Relaxed structures: Im-3m Mo(110) on Pnma YF3(010)

4 cells of Mo(110) on 1 of YF3(010), with [1-10] along [001]; the film is strained by +1.1% and −2.5% in the plane and +0.6% along its normal. The learned potential PET-MAD placed the film on the substrate, for up to three pairs of terminations. DFT then relaxed up to 6 Å on each side of the interface, with the rest of the substrate held and the rest of the film rigid, and the same atoms of each slab alone.

The slab of Pnma YF3(010) alone (36 F and 12 Y atoms), relaxed in r2SCAN+rVV10:
48
Lattice="4.3396 0 0 0 6.3697 0 0 0 33.6" pbc="T T F"
F 3.741 1.006 6.952
F 2.769 4.191 6.952
F 1.725 0.131 8.176
Y 2.512 2.375 8.22
F 0.448 3.318 8.176
Y 3.999 5.559 8.219
F 3.79 1.052 9.536
F 2.72 4.237 9.538
F 1.651 2.14 10.371
F 0.52 5.327 10.371
Y 0.273 0.836 11.663
F 3.97 3.051 11.672
Y 1.893 4.021 11.663
F 2.541 6.234 11.672
F 1.659 2.127 12.951
F 0.511 5.311 12.951
F 3.829 1.058 13.814
F 2.68 4.243 13.814
F 1.801 0.134 15.091
Y 2.441 2.351 15.091
F 0.369 3.319 15.091
Y 4.068 5.535 15.091
F 3.829 1.058 16.369
F 2.68 4.243 16.369
F 1.659 2.127 17.231
F 0.511 5.311 17.231
Y 0.272 0.834 18.509
F 3.97 3.051 18.509
Y 1.898 4.019 18.509
F 2.539 6.236 18.509
F 1.659 2.127 19.786
F 0.511 5.311 19.786
F 3.829 1.058 20.649
F 2.68 4.243 20.649
F 1.795 0.139 21.922
Y 2.451 2.353 21.927
F 0.374 3.324 21.922
Y 4.058 5.538 21.927
F 3.815 1.045 23.226
F 2.694 4.229 23.226
F 1.615 2.131 24.046
F 0.553 5.316 24.046
Y 0.348 0.804 25.362
F 3.888 3.051 25.405
Y 1.819 3.989 25.362
F 2.621 6.236 25.406
F 1.566 2.175 26.621
F 0.603 5.36 26.621

The strained slab of Im-3m Mo(110) alone (24 Mo atoms), relaxed in r2SCAN+rVV10:
24
Lattice="4.3396 0 0 0 6.3697 0 0 0 25.6" pbc="T T F"
Mo 3.121 0.713 7.274
Mo 0.951 2.304 7.274
Mo 3.122 3.898 7.274
Mo 0.951 5.489 7.274
Mo 0.951 0.714 9.426
Mo 3.121 2.307 9.426
Mo 0.951 3.899 9.427
Mo 3.12 5.492 9.426
Mo 3.121 0.714 11.668
Mo 0.951 2.307 11.668
Mo 3.121 3.899 11.668
Mo 0.951 5.491 11.668
Mo 0.951 0.716 13.914
Mo 3.121 2.308 13.914
Mo 0.951 3.9 13.914
Mo 3.121 5.493 13.914
Mo 3.121 0.712 16.149
Mo 0.952 2.305 16.149
Mo 3.121 3.897 16.149
Mo 0.952 5.489 16.149
Mo 0.95 0.715 18.305
Mo 3.119 2.307 18.305
Mo 0.95 3.899 18.305
Mo 3.119 5.492 18.305
